Relaxed structures: amorphous SiO2/HfO2 with an oxide layer of 50% Ac and 50% Sm

Each slab has the added oxide between SiO2 below and HfO2 above. Learned potentials melted, quenched and relaxed it. DFT then relaxed only its middle, for up to 12 steps.

A slab (Ac4Hf24O108Si24Sm4), relaxed in r2SCAN:
164
Lattice="10.5 0 0 0 10.5 0 0 0 31" pbc="T T F"
O 4.485 0.013 5.402
O 4.401 7.62 5.464
O 4.502 2.638 5.948
O 2.312 8.982 6.042
Si 3.951 9.093 6
O 3.802 5.15 6.144
Si 5.057 1.201 6.399
O 6.688 1.162 6.564
Si 4.222 6.594 6.745
O 2.048 3.235 6.776
Si 3.596 3.694 6.792
O 0.42 6.954 7.179
Si 1.615 8.083 7.251
O 10.227 4.294 7.401
O 8.996 0.065 7.451
O 5.656 6.439 7.487
O 4.698 9.013 7.464
O 8.428 6.353 7.677
O 2.917 7.122 7.66
Si 7.608 0.792 7.88
O 4.47 0.941 7.916
Si 0.862 3.185 7.876
Si 9.959 5.845 7.918
O 0.477 1.61 8.059
O 0.916 9.347 8.052
Si 10.395 0.1 8.313
O 4.059 3.789 8.34
Si 6.963 6.134 8.38
Si 5.059 10.08 8.612
O 6.933 4.547 8.67
O 8.03 2.126 8.751
O 6.671 10.283 8.779
O 1.39 3.783 9.303
O 10.365 5.794 9.507
Si 7.163 3.236 9.573
O 7.05 7.001 9.74
O 10.189 0.061 9.921
O 5.701 2.594 9.897
Si 4.324 3.433 9.911
O 4.186 9.813 9.959
O 1.667 8.708 10.32
Si 0.784 4.79 10.404
O 9.513 8.136 10.399
O 4.611 4.904 10.649
O 3.895 7.407 10.749
Si 0.154 9.201 10.693
Si 3.212 8.85 10.834
O 3.345 2.696 10.967
O 7.801 3.593 10.981
Si 8.083 7.507 10.952
O 2.03 5.636 11.171
Si 3.632 5.975 11.449
O 0.084 4.038 11.619
O 7.269 8.602 11.764
O 8.445 6.238 11.855
O 0.278 9.691 12.245
Sm 6.565 5.138 12.394
O 2.975 9.332 12.389
O 1.931 1.229 12.559
Ac 9.033 2.292 12.592
Si 3.11 2.394 12.596
Si 1.695 10.191 12.946
O 4.186 6.024 12.952
O 4.489 1.764 13.215
O 7.08 0.73 13.3
O 2.496 3.634 13.386
O 6.686 3.227 13.53
Ac 0.857 5.343 13.638
Si 5.993 1.8 13.909
Sm 7.509 9.046 13.896
O 9.123 4.285 14.17
O 7.139 6.294 14.278
O 1.363 9.932 14.487
O 10.038 1.405 14.841
Si 8.357 5.515 15.021
O 9.278 9.46 15.349
O 9.616 6.511 15.383
O 5.996 8.8 15.41
Si 0.05 10.453 15.366
O 5.956 1.55 15.518
Ac 4.495 6.914 15.696
O 1.872 5.791 15.812
O 3.198 2.438 16.171
O 7.739 4.707 16.277
Sm 8.931 2.756 16.427
O 0.8 0.036 16.848
Hf 2.316 4.036 16.838
O 1.974 8.181 16.765
O 0.26 3.921 16.873
O 3.609 10.182 16.979
Hf 4.592 1.454 17.064
Hf 0.391 6.899 17.067
O 6.218 6.749 17.224
O 4.073 4.917 17.373
Si 2.15 9.665 17.384
Ac 7.299 8.968 17.492
O 8.632 0.827 18.006
O 5.852 2.838 18.138
O 9.86 8.564 18.133
Hf 7.326 5.435 18.227
O 9.236 6.108 18.16
O 8.315 3.548 18.508
O 2.29 3.748 18.826
O 3.79 1.703 18.912
O 0.647 1.75 18.933
O 1.159 6.482 18.868
O 6.248 0.066 19.006
O 1.817 9.643 19.004
Hf 10.225 10.49 19.029
Hf 4.345 3.999 19.2
Sm 10.457 4.124 19.221
Hf 7.332 1.916 19.347
O 7.332 7.231 19.525
O 6.043 5.001 19.788
O 4.347 8.497 19.832
Hf 9.429 7.415 19.929
Hf 2.235 1.824 20.129
O 3.654 5.924 20.169
Hf 2.426 7.645 20.176
O 9.207 9.652 20.521
O 8.898 2.181 20.654
O 9.624 5.544 20.745
Hf 5.457 6.841 20.66
Hf 5.299 10.164 20.778
O 6.003 1.81 20.865
O 1.069 3.408 21.088
O 0.604 7.986 21.061
O 3.694 3.174 21.151
O 0.945 0.772 21.447
O 3.534 0.494 21.493
O 6.148 8.542 21.659
O 8.683 7.537 21.904
O 3.075 7.727 22.084
Hf 10.111 2.301 22.184
Hf 2.402 4.044 22.548
Hf 5.133 2.291 22.639
O 5.732 6.145 22.581
Hf 9.794 9.272 22.584
Hf 9.87 5.91 22.707
O 5.947 0.27 22.81
O 1.403 5.641 22.954
Hf 2.306 0.55 23.189
O 9.496 3.974 23.236
O 9.455 0.806 23.332
Hf 7.169 7.593 23.271
O 1.554 2.478 23.362
O 6.976 2.681 23.527
O 4.188 4.102 23.464
O 1.021 9.605 23.493
O 10.434 7.516 23.741
Hf 2.026 7.673 23.745
O 8.111 9.272 23.888
O 4.022 1.292 24.013
O 8.232 6.015 23.977
Hf 7.744 0.93 24.448
O 3.142 9.406 24.445
Hf 5.062 9.857 24.427
Hf 4.83 5.815 24.487
O 5.628 7.885 24.597
Hf 7.868 4.057 24.662
O 3.076 6.546 24.989
O 6.214 4.816 25.461
O 6.302 0.238 25.617
O 8.467 2.402 25.566

A slab (Ac4Hf24O108Si24Sm4), relaxed in r2SCAN:
164
Lattice="10.5 0 0 0 10.5 0 0 0 30" pbc="T T F"
O 0.985 2.749 5.414
O 1.237 5.369 5.541
O 4.037 5.784 5.612
O 2.121 0.061 5.788
O 10.129 0.573 5.789
O 2.299 7.861 5.766
O 9.185 4.072 5.997
Si 1.067 1.28 6.123
Si 0.334 4.105 6.111
O 6.572 4.59 6.1
Si 2.515 6.272 6.089
O 8.583 8.67 6.093
O 7.373 2.01 6.176
O 6.233 7.219 6.16
Si 5.492 5.781 6.426
Si 7.741 3.559 6.628
O 6.373 9.893 6.633
Si 1.964 9.177 6.663
Si 9.562 9.841 6.702
Si 7.108 8.425 6.792
Si 7.122 0.737 7.191
O 0.416 9.106 7.213
O 8.574 0.166 7.718
O 1.441 1.63 7.692
O 0.587 4.054 7.712
O 2.531 6.176 7.707
O 5.068 5.57 7.986
O 2.905 9.26 7.989
O 7.752 3.458 8.283
O 3.155 3.699 8.257
O 6.284 1.317 8.448
Si 1.657 3.068 8.429
O 7.347 8.009 8.352
Si 3.575 5.255 8.541
Si 6.889 2.603 9.319
Sm 4.087 10.013 9.598
Si 6.954 8.254 9.902
O 1.324 2.625 9.974
O 5.64 3.351 9.978
O 6.637 9.849 10.004
O 3.526 5.794 10.061
O 5.34 7.804 10.069
O 7.748 1.794 10.435
O 2.941 8.365 10.776
Si 4.052 7.083 10.904
O 8.148 7.871 10.884
O 2.2 0.233 11.106
Si 6.914 0.559 11.073
O 5.356 1.062 11.211
O 3.464 2.625 11.187
Si 2.001 1.948 11.316
O 0.197 8.908 11.252
Si 5.052 2.714 11.41
Si 1.737 9.173 11.684
Si 9.473 7.974 11.93
O 10.107 6.515 12.015
O 9.37 3.857 12.141
O 7.488 0.012 12.386
O 4.451 6.789 12.364
O 5.815 3.401 12.584
O 1.402 2.162 12.772
Si 10.157 5.06 12.814
O 1.265 4.726 13.13
O 2.023 8.698 13.164
O 8.965 8.693 13.284
Sm 4.748 5.171 13.831
Si 8.157 10.049 13.815
Si 1.859 3.375 13.883
Sm 8.127 3.212 14.047
O 3.452 3.387 13.961
O 9.094 0.781 14.222
O 9.447 5.262 14.238
O 6.812 4.959 14.652
Si 1.782 8.556 14.825
O 6.952 9.809 14.838
O 1.717 10.128 15.244
O 0.692 7.494 15.251
O 1.313 3.172 15.39
O 6.53 2.302 15.61
O 5.96 7.11 15.732
O 3.196 8.227 15.674
O 3.576 5.519 15.765
O 9.202 3.275 16.029
Si 6.832 5.772 16.041
O 4.141 0.931 16.211
Sm 10.414 5.485 16.183
Hf 6.254 0.574 16.328
Ac 10.398 1.103 16.274
O 8.249 6.117 16.716
Ac 3.915 3.283 16.867
Hf 4.34 6.912 16.881
Hf 3.12 9.947 16.899
O 5.898 4.934 17.131
O 8.049 0.256 17.184
O 5 9.095 17.31
O 1.261 9.825 17.706
Ac 7.884 3.324 17.972
Ac 7.932 8.436 18.029
O 5.94 1.715 18.316
O 2.431 4.841 18.43
O 2.383 2.131 18.524
O 9.998 4.701 18.454
O 10.026 7.26 18.643
O 3.08 7.482 18.595
O 10.063 2.028 18.651
O 5.882 7.091 18.682
Hf 0.998 3.583 19.125
O 3.499 10.218 19.114
Hf 0.761 8.758 19.283
Hf 4.742 8.693 19.366
O 9.458 9.7 19.471
O 6.364 9.729 19.842
O 7.857 4.838 20
Hf 6.199 1.135 20.193
O 4.536 4.955 20.233
Hf 2.793 5.99 20.17
Hf 9.639 5.977 20.189
Hf 9.866 0.923 20.305
Hf 2.676 1.121 20.255
Hf 6.245 5.947 20.364
O 1.143 10.299 20.54
O 8.011 1.881 20.629
O 0.987 4.936 20.6
O 8.026 7.274 20.716
O 4.469 1.936 20.805
O 0.996 2.291 20.8
O 1.159 7.429 20.762
O 4.459 7.443 20.872
O 2.755 0.936 22.434
O 6.264 0.94 22.431
O 9.765 0.939 22.427
O 2.752 6.188 22.436
O 6.262 6.193 22.431
O 9.759 6.192 22.438
O 2.757 3.46 22.634
O 6.26 3.464 22.624
O 9.758 3.467 22.625
O 2.767 8.713 22.631
O 6.267 8.716 22.622
O 9.77 8.714 22.63
Hf 1.006 2.346 22.917
Hf 4.51 2.349 22.919
Hf 8.011 2.348 22.913
Hf 1.016 7.597 22.924
Hf 4.516 7.599 22.917
Hf 8.016 7.599 22.918
Hf 2.758 4.931 24.019
Hf 6.261 4.933 24.013
Hf 9.759 4.932 24.019
Hf 2.768 10.182 24.019
Hf 6.269 10.181 24.014
Hf 9.769 10.185 24.015
O 1.011 0.971 24.388
O 4.513 0.973 24.387
O 8.02 0.973 24.382
O 1.004 3.78 24.446
O 4.512 3.784 24.444
O 8.008 3.783 24.441
O 1.01 6.221 24.396
O 4.509 6.223 24.385
O 8.007 6.225 24.391
O 4.522 9.032 24.445
O 8.016 9.032 24.443
O 1.021 9.029 24.451

A slab (Ac4Hf24O108Si24Sm4), relaxed in r2SCAN:
164
Lattice="10.5 0 0 0 10.5 0 0 0 30" pbc="T T F"
O 5.09 1.649 5.438
O 3.092 10.142 5.421
O 2.459 2.173 5.454
O 7.808 2.2 5.703
O 2.63 7.328 5.728
Si 3.602 1.123 5.924
O 10.441 2.784 6.018
O 6.095 4.151 5.965
O 2.141 4.635 6.112
O 9.418 0.23 6.182
Si 6.279 2.517 6.155
O 0.182 6.115 6.174
Si 3.26 8.761 6.271
Si 1.507 3.139 6.351
Si 9.194 1.832 6.48
Si 1.749 6.162 6.504
O 4.846 8.746 6.495
O 8.343 5.433 6.611
O 9.32 8.074 6.738
O 6.265 6.781 6.91
Si 6.777 5.261 6.955
O 7.219 9.412 7.033
Si 9.443 6.507 7.11
Si 8.832 9.543 7.134
Si 6.088 8.315 7.401
O 3.617 1.126 7.554
O 2.619 8.9 7.749
O 6.202 2.205 7.754
O 1.699 2.822 7.945
O 8.988 1.961 8.104
O 1.749 6.509 8.111
O 6.53 4.688 8.455
Si 3.077 2.262 8.582
O 9.324 9.931 8.633
O 4.138 3.494 8.682
O 9.465 6.393 8.741
Si 5.746 3.326 8.832
Si 2.61 7.685 8.823
O 5.972 8.357 9.033
O 3.969 6.852 9.137
Si 9.296 0.912 9.326
Si 5.442 7.146 9.942
O 0.093 1.626 9.984
O 2.738 1.607 10.011
O 6.939 6.446 10.107
Si 8.591 6.602 10.147
O 1.918 8.215 10.177
O 5.97 2.828 10.371
O 8.36 0.482 10.587
O 8.997 8.142 10.732
Si 1.393 1.466 10.896
O 9.154 5.595 11.228
Si 8.422 9.545 11.423
O 5.033 7.355 11.496
Si 2.15 9.092 11.503
O 3.655 9.714 11.503
O 1.239 10.46 11.496
O 6.859 9.202 11.66
Si 5.347 2.757 11.887
O 3.913 3.517 11.88
O 1.513 2.43 12.192
O 1.66 5.108 12.275
O 5.194 1.172 12.451
Si 6.11 8.062 12.523
Si 2.452 3.773 12.607
O 1.636 8.353 12.829
O 9.191 9.828 12.797
Si 4.315 10.359 12.832
Ac 10.394 6.581 12.883
O 6.391 3.34 12.964
O 6.964 7.053 13.381
O 5.214 9.097 13.488
O 3.271 0.003 14.042
O 2.721 3.721 14.203
Ac 0.616 10.388 14.175
Sm 7.357 1.792 14.404
Ac 6.298 5.197 14.79
O 8.243 3.628 15.216
O 4.067 6.371 15.188
O 0.727 6.026 15.281
O 9.406 1.144 15.423
O 9.965 8.684 15.477
Sm 4.034 8.841 15.52
Hf 2.497 5.141 15.594
O 6.364 0.085 15.928
O 5.634 2.517 15.89
O 1.939 9.119 16.276
O 7.523 6.452 16.386
Sm 9.854 3.044 16.573
Si 5.389 1.165 16.731
Hf 0.596 7.605 16.652
O 1.903 3.569 16.81
O 4.013 0.322 16.894
Ac 8.346 9.823 17.117
O 2.401 6.501 17.198
O 9.484 7.674 17.978
O 8.626 1.746 18.051
O 5.941 1.478 18.311
O 8.765 4.499 18.336
Hf 7.725 6.426 18.254
O 0.709 1.502 18.392
Sm 2.301 10.278 18.412
O 6.255 4.825 18.549
O 6.63 8.176 18.46
O 0.787 4.896 18.742
O 1.283 8.206 18.736
Hf 1.981 3.143 18.784
Hf 7.405 3.054 18.912
Hf 2.27 6.354 19.146
O 3.28 1.742 19.391
O 3.322 4.532 19.403
O 4.105 9.762 19.623
O 9.12 9.954 19.575
O 4.074 6.9 19.776
Hf 10.174 8.263 20.029
Hf 4.98 1.077 20.126
Hf 10.044 1.208 20.067
O 8.968 6.545 20.144
Hf 5.504 8.373 20.08
Hf 9.92 4.763 20.181
Hf 5.096 5.036 20.151
O 8.762 2.955 20.412
O 5.977 3.034 20.516
O 0.876 3.046 20.57
O 0.928 10.17 20.581
O 6.365 6.538 20.675
O 0.972 6.557 20.688
O 6.367 10.139 20.677
O 5.037 1.318 22.264
O 10.287 1.323 22.253
O 5.032 4.813 22.266
O 10.282 4.818 22.253
O 5.034 8.309 22.266
O 10.284 8.32 22.255
O 2.316 1.317 22.448
O 7.565 1.316 22.458
O 2.312 4.822 22.451
O 7.559 4.813 22.466
O 2.314 8.32 22.45
O 7.562 8.315 22.461
Hf 1.199 3.069 22.732
Hf 1.198 6.57 22.734
Hf 1.199 10.07 22.734
Hf 6.451 10.065 22.748
Hf 6.448 3.063 22.753
Hf 6.448 6.564 22.753
Hf 3.782 1.316 23.845
Hf 9.04 1.317 23.843
Hf 3.781 4.817 23.847
Hf 9.039 4.814 23.845
Hf 3.781 8.316 23.847
Hf 9.038 8.316 23.844
O 5.078 3.063 24.225
O 10.335 3.069 24.21
O 5.079 6.561 24.225
O 10.334 6.567 24.211
O 5.077 10.066 24.216
O 10.333 10.071 24.209
O 2.635 3.068 24.261
O 7.892 3.063 24.278
O 2.635 6.57 24.266
O 7.893 6.567 24.274
O 2.635 10.068 24.269
O 7.892 10.067 24.275

A slab (Ac4Hf24O108Si24Sm4), relaxed in r2SCAN:
164
Lattice="10.5 0 0 0 10.5 0 0 0 30" pbc="T T F"
O 4.387 8.602 5.399
O 2.157 7.042 5.539
O 7.006 9.18 5.564
O 1.742 9.541 5.617
O 4.971 0.527 5.809
O 9.665 8.575 5.826
Si 2.89 8.423 5.974
Si 5.517 9.542 6.116
O 10.315 5.756 6.219
O 10.125 0.453 6.346
O 5.868 2.868 6.253
O 2.182 4.626 6.278
O 7.888 6.806 6.322
O 8.047 4.34 6.423
Si 8.16 8.385 6.398
Si 0.329 9.527 6.436
Si 1.388 6 6.516
O 3.144 2.26 6.562
Si 4.702 1.822 6.72
O 0.4 2.81 6.737
Si 8.85 5.644 6.887
Si 1.938 3.24 7.041
Si 7.188 3.207 7.145
Si 9.874 1.693 7.318
O 8.286 2.009 7.301
O 3.113 8.473 7.591
O 5.635 9.435 7.729
O 1.496 6.551 8.048
O 8.072 8.752 7.992
O 0.643 9.047 7.974
O 4.987 1.571 8.313
O 8.966 5.626 8.511
Si 1.843 8.073 8.515
O 1.97 3.516 8.626
O 6.578 3.609 8.615
O 10.328 1.296 8.803
Si 6.776 9.222 8.856
Si 5.563 2.618 9.412
O 6.176 7.962 9.749
O 4.292 3.553 9.93
Si 2.719 3.232 10.005
O 6.993 10.331 10.005
Si 8.963 5.651 10.131
O 2.259 8.025 10.052
Si 0.576 1.5 10.211
O 2.216 1.71 10.262
O 10.497 5.495 10.664
O 8.421 7.076 10.731
O 6.176 2.076 10.764
O 8.127 4.499 10.83
O 10.458 2.793 10.97
O 0.375 0.182 11.107
O 2.123 4.25 11.128
Si 6.903 7.471 11.122
Si 0.501 4.224 11.522
Si 6.729 10.365 11.627
Ac 3.373 6.7 11.69
O 6.017 6.357 11.857
O 7.001 8.786 12.132
O 5.253 0.179 12.305
O 7.966 0.653 12.324
Ac 6.534 3.814 12.288
Si 0.978 10.417 12.568
O 2.55 0.293 12.804
O 0.782 8.827 12.793
O 4.134 4.62 12.908
O 0.316 4.379 13.09
Si 4.017 10.148 13.242
O 3.98 8.534 13.252
O 10.481 0.783 13.612
Si 8.777 0.957 13.689
O 8.329 2.463 14.072
O 2.028 6.839 14.116
Si 0.911 8.032 14.193
Si 4.204 4.553 14.508
O 10.044 7.273 14.543
O 4.214 0.027 14.825
O 5.371 3.384 14.807
O 8.525 10.36 14.867
Ac 7.724 7.625 14.987
O 4.697 5.977 15.098
Ac 0.524 5.038 15.236
O 2.905 3.894 15.284
O 1.389 9.121 15.325
Sm 3.697 7.896 15.512
O 8.35 5.371 15.595
Sm 7.405 3.4 15.875
Sm 3.912 1.874 15.995
Sm 10.376 0.043 16.213
O 5.777 7.859 16.792
O 9.201 2.254 16.915
O 9.133 8.566 16.857
O 1.71 1.618 17.063
O 5.914 2.063 17.117
O 2.211 6.965 17.096
O 7.295 3.995 18.54
O 3.898 1.124 18.552
O 0.518 3.966 18.599
O 0.514 9.354 18.567
Hf 9.15 2.839 18.713
O 3.804 3.628 18.733
Hf 5.781 7.92 18.684
Hf 9.097 8.239 18.71
O 7.266 9.359 18.693
Hf 2.051 2.339 18.819
Hf 1.94 7.774 18.755
O 3.828 8.738 18.751
Hf 5.594 2.398 18.962
O 7.687 6.858 19.239
O 0.003 6.842 19.291
O 0.003 1.543 19.429
O 7.698 1.641 19.509
O 5.311 6.148 19.656
O 2.353 6.235 20.023
Hf 7.189 5.149 20.123
Hf 3.855 10.294 20.147
Hf 3.84 4.922 20.247
Hf 0.531 5.131 20.202
Hf 0.54 10.371 20.324
Hf 7.204 10.431 20.341
O 2.224 1.021 20.4
O 5.478 1.011 20.483
O 9.107 4.263 20.571
O 9.134 9.395 20.63
O 5.639 3.825 20.731
O 2.093 9.022 20.74
O 5.615 9.008 20.716
O 2.072 3.791 20.759
O 0.359 5.022 22.386
O 3.859 5.022 22.387
O 7.361 5.019 22.386
O 0.367 10.273 22.381
O 3.866 10.268 22.382
O 7.36 10.271 22.384
O 0.36 2.497 22.579
O 3.862 2.494 22.573
O 7.357 2.494 22.577
O 0.356 7.745 22.58
O 3.86 7.743 22.583
O 7.364 7.741 22.574
Hf 2.111 3.612 22.866
Hf 5.609 3.614 22.868
Hf 9.108 3.611 22.868
Hf 2.109 8.859 22.865
Hf 5.613 8.859 22.866
Hf 9.109 8.861 22.865
Hf 0.361 1.024 23.966
Hf 3.862 1.024 23.964
Hf 7.359 1.026 23.968
Hf 0.355 6.274 23.971
Hf 3.857 6.273 23.973
Hf 7.36 6.275 23.97
O 2.107 4.978 24.341
O 5.607 4.981 24.343
O 9.108 4.981 24.341
O 2.114 10.228 24.337
O 5.613 10.231 24.339
O 9.114 10.234 24.333
O 2.114 2.17 24.389
O 5.608 2.174 24.395
O 9.108 2.174 24.395
O 2.104 7.42 24.395
O 5.613 7.423 24.393
O 9.106 7.426 24.4

A slab (Ac4Hf24O108Si24Sm4), relaxed in r2SCAN:
164
Lattice="10.5 0 0 0 10.5 0 0 0 30" pbc="T T F"
O 2.104 0.169 5.536
O 1.002 2.716 5.473
O 2.278 7.878 5.495
O 9.487 4.816 5.591
O 1.642 5.239 5.602
O 3.65 2.209 5.739
O 10.461 9.365 5.798
Si 0.465 4.179 6.016
Si 2.14 1.703 6.088
Si 1.547 9.244 6.077
O 7.857 9.764 6.144
O 6.905 5.936 6.239
O 4.192 6.049 6.181
Si 2.596 6.413 6.2
O 9.032 7.354 6.181
O 5.622 3.816 6.338
O 6.033 1.217 6.51
Si 8.516 5.862 6.452
Si 9.152 8.893 6.61
Si 4.952 2.414 6.686
Si 5.515 5.344 6.853
Si 6.982 0.121 7.213
O 0.287 3.91 7.606
O 2.01 1.713 7.724
O 1.738 9.137 7.681
O 2.138 6.531 7.755
O 8.753 5.523 8.016
O 6.092 9.52 8.042
O 8.085 0.843 8.196
O 4.447 2.524 8.237
O 9.304 9.105 8.245
O 5.449 5.414 8.489
O 3.814 0.083 8.604
Si 2.284 7.912 8.578
Si 9.769 4.477 8.706
Si 3.244 1.565 8.767
O 3.886 8.082 8.826
Si 4.805 9.402 9.013
Si 8.843 10.313 9.207
O 9.263 3.211 9.541
O 10.099 0.669 9.728
O 0.18 5.257 9.826
O 1.474 8.017 9.948
Si 5.422 5.264 10.106
O 2.779 2.116 10.184
O 3.981 4.54 10.386
Si 9.734 2.025 10.508
O 5.186 9.281 10.622
O 7.952 10.021 10.562
O 6.623 4.441 10.716
O 5.35 6.71 10.859
Si 3.542 3.203 11.13
O 8.359 1.997 11.421
Si 10.403 5.661 11.355
O 0.486 2.068 11.526
O 8.924 6.192 11.587
Si 1.691 7.988 11.556
Si 4.837 8.012 11.645
O 4.742 2.37 11.754
Si 7.856 0.507 11.919
O 3.246 8.043 11.908
O 1.093 6.534 11.982
O 2.457 3.687 12.24
O 0.831 9.092 12.314
O 10.371 4.351 12.406
Sm 7.792 4.28 12.544
O 6.416 0.624 12.606
Si 0.993 3.168 12.598
O 8.976 0.04 12.936
Si 5.344 1.777 13.14
O 5.442 8.014 13.174
Ac 8.95 8.048 13.216
Sm 0.712 0.236 13.824
O 6.197 3.012 13.771
O 6.915 5.982 13.787
O 4.229 1.206 14.111
O 0.916 2.551 14.052
Si 6.147 7.244 14.495
O 10.43 7.008 14.684
O 8.489 4.004 14.98
O 7.24 8.323 15.009
O 9.822 9.58 15.083
O 1.93 9.705 15.518
Sm 6.452 4.318 15.61
Ac 0.145 4.581 15.623
O 5.464 6.528 15.821
Hf 0.593 8.302 16.062
Ac 3.575 0.975 16.4
Ac 7.927 10.111 16.55
O 0.888 2.767 16.916
O 5.17 3.027 16.946
O 5.575 10.218 16.938
O 0.96 6.511 16.988
O 9.932 8.937 17.631
Sm 5.685 6.683 18.286
O 6.893 4.589 18.475
O 9.777 4.639 18.461
O 7.12 8.453 18.525
O 4.332 8.415 18.589
O 1.84 0.993 18.682
O 7.074 1.17 18.678
O 9.751 1.152 18.661
O 4.462 1.16 18.792
Hf 5.788 2.787 18.835
Hf 0.496 2.878 18.808
O 1.843 4.618 18.773
Hf 0.626 6.261 18.898
O 1.578 8.22 18.881
Hf 5.575 9.961 19.002
Hf 0.444 9.992 19.073
O 4.137 6.27 19.905
Hf 8.282 4.717 20.032
O 9.411 6.639 19.96
O 4.269 3.167 20.125
Hf 8.385 1.244 20.237
Hf 3.09 8.163 20.203
Hf 3.06 1.168 20.284
O 9.428 3.013 20.342
Hf 3.025 4.686 20.349
Hf 8.137 8.182 20.281
O 9.422 9.805 20.372
O 6.96 2.952 20.633
O 6.95 6.465 20.602
O 4.168 9.917 20.566
O 1.711 2.842 20.678
O 1.693 6.41 20.731
O 6.889 9.942 20.701
O 1.674 9.988 20.755
O 8.08 1.188 22.35
O 2.833 1.192 22.362
O 2.837 4.689 22.368
O 8.083 4.695 22.352
O 2.834 8.185 22.361
O 8.082 8.187 22.356
O 5.554 1.18 22.55
O 0.308 8.188 22.55
O 0.309 1.19 22.551
O 0.31 4.687 22.556
O 5.559 4.683 22.559
O 5.557 8.181 22.556
Hf 1.427 2.938 22.85
Hf 6.67 2.932 22.834
Hf 1.428 6.438 22.847
Hf 6.676 6.433 22.844
Hf 1.425 9.938 22.841
Hf 6.671 9.933 22.839
Hf 4.089 1.18 23.946
Hf 9.336 1.187 23.935
Hf 9.337 4.687 23.938
Hf 4.089 8.179 23.947
Hf 9.34 8.187 23.938
Hf 4.092 4.68 23.952
O 2.797 2.932 24.325
O 8.045 2.939 24.301
O 2.797 6.439 24.323
O 8.047 6.438 24.317
O 2.798 9.937 24.313
O 8.045 9.943 24.308
O 5.241 2.927 24.369
O 10.485 2.936 24.371
O 5.241 6.429 24.374
O 10.487 6.439 24.365
O 5.24 9.929 24.372
O 10.486 9.937 24.364

A slab (Ac4Hf24O108Si24Sm4), relaxed in r2SCAN:
164
Lattice="10.5 0 0 0 10.5 0 0 0 30" pbc="T T F"
O 3.56 4.599 5.482
O 1.228 3.155 5.685
O 6.222 5.467 5.736
O 5.62 2.829 5.809
O 1.014 5.761 5.835
O 0.452 0.403 6.08
Si 5.069 4.354 6.129
Si 2.032 4.522 6.134
O 6.392 0.08 6.193
O 8.871 6.285 6.15
O 6.923 8.059 6.258
O 0.21 8.219 6.34
Si 7.275 6.494 6.491
Si 0.953 1.858 6.646
Si 10.4 6.647 6.636
Si 6.131 1.59 6.761
Si 10.399 9.663 7.013
Si 7.186 9.444 7.072
O 8.786 9.761 7.183
O 2.431 1.623 7.256
O 7.603 1.926 7.32
O 10.278 2.245 7.7
O 4.848 4.446 7.736
O 2.263 4.556 7.746
O 5.017 1.381 7.914
O 8.531 4.134 8.076
O 7.056 6.276 8.083
Si 8.781 2.547 8.207
O 0.083 6.417 8.246
Si 3.51 1.493 8.448
O 0.661 9.747 8.458
O 6.623 9.384 8.607
Si 3.548 4.322 8.705
Si 7.683 5.137 9.014
O 3.064 0.186 9.257
O 3.448 2.837 9.352
O 8.747 1.9 9.687
Si 1.569 10.189 9.732
Si 10.214 6.454 9.825
O 6.467 4.623 9.976
O 3.844 5.197 10.064
O 8.836 5.603 10.068
O 4.709 8.194 10.096
Si 6.045 9.055 10.075
O 9.816 7.973 10.187
O 0.749 1.02 10.351
O 0.951 5.839 10.677
O 5.811 0.04 10.773
Si 9.667 1.132 10.78
O 7.293 8.303 10.821
O 1.737 9.048 10.789
Si 5.28 4.989 11.026
O 9.058 10.246 11.246
Sm 3.051 7.38 11.303
Si 8.804 8.622 11.286
Ac 1.646 3.745 11.789
O 9.783 2.23 11.986
O 5.028 3.64 11.95
O 5.334 6.225 12.008
Si 5.569 0.138 12.364
O 3.935 0.276 12.687
O 7.559 3.717 12.7
O 9.122 7.996 12.731
O 2.552 5.649 12.812
O 6.202 1.506 12.967
Si 6.099 3.087 13.056
Si 9.015 3.127 13.138
O 6.234 9.385 13.076
O 10.068 4.341 13.246
O 3.046 8.334 13.433
Si 3.332 9.872 13.887
Sm 9.837 6.469 14.109
Ac 5.906 7.399 14.136
O 2.536 3.522 14.204
O 8.801 2.21 14.414
Si 2.678 5.178 14.398
O 5.718 3.503 14.589
O 2.108 10.473 14.749
O 4.495 9.562 15.024
O 1.314 5.761 15.15
O 3.832 5.961 15.249
O 8.001 6.835 15.341
Sm 2.04 2.006 15.841
Si 5.512 2.768 16.028
O 4.283 1.723 16.072
Ac 2.308 7.937 16.106
O 10.436 7.459 16.193
O 6.698 1.67 16.331
Hf 8.786 1.959 16.378
O 0.057 2.783 16.483
O 6.938 9.138 16.478
O 9.703 10.139 16.603
Hf 5.446 10.385 16.621
Hf 8.611 8.204 16.802
O 8.221 3.866 17.122
O 5.379 3.912 17.212
O 4.069 9.055 17.488
Ac 0.077 4.934 17.561
O 2.272 3.679 17.773
O 1.797 0.85 18.177
O 2.251 6.34 18.202
O 8.37 6.428 18.179
O 8.91 1.274 18.338
Hf 7.002 4.833 18.308
Hf 3.737 4.858 18.416
O 5.378 6.182 18.38
O 5.064 0.664 18.514
Hf 10.416 10.368 18.481
O 9.283 8.757 18.77
O 1.472 8.936 18.931
Hf 3.275 10.078 18.989
O 7.007 3.302 19.591
O 10.224 3.511 19.682
O 4.046 3.43 19.753
Sm 1.788 2.501 19.852
Hf 5.432 1.922 20.026
Hf 1.932 7.268 19.987
Hf 8.571 7.363 20.034
O 6.902 8.482 19.99
Hf 8.771 2.218 20.068
Hf 5.369 7.332 20.071
O 3.688 8.526 20.21
O 0.057 6.508 20.345
O 10.452 0.794 20.401
O 3.527 5.948 20.426
O 3.562 0.884 20.542
O 7.069 5.93 20.452
O 7.091 0.938 20.599
O 5.305 1.985 22.148
O 1.818 7.23 22.144
O 5.312 7.234 22.144
O 1.802 1.981 22.151
O 8.796 1.988 22.152
O 8.804 7.235 22.151
O 1.811 4.703 22.344
O 5.311 4.706 22.346
O 1.807 9.955 22.34
O 5.311 9.958 22.339
O 8.809 9.958 22.343
O 8.81 4.709 22.354
Hf 0.058 0.571 22.633
Hf 3.559 0.573 22.629
Hf 7.059 0.577 22.631
Hf 0.063 5.819 22.634
Hf 3.562 5.822 22.63
Hf 7.059 5.825 22.636
Hf 1.808 3.235 23.736
Hf 5.307 3.235 23.736
Hf 8.806 3.236 23.741
Hf 1.813 8.483 23.729
Hf 5.312 8.487 23.729
Hf 8.81 8.488 23.734
O 0.052 1.939 24.107
O 3.558 1.941 24.103
O 7.052 1.943 24.109
O 0.068 7.19 24.101
O 3.566 7.192 24.102
O 7.056 7.194 24.108
O 0.062 4.381 24.166
O 3.557 4.385 24.162
O 7.057 4.386 24.166
O 0.06 9.63 24.16
O 3.56 9.634 24.154
O 7.062 9.637 24.157
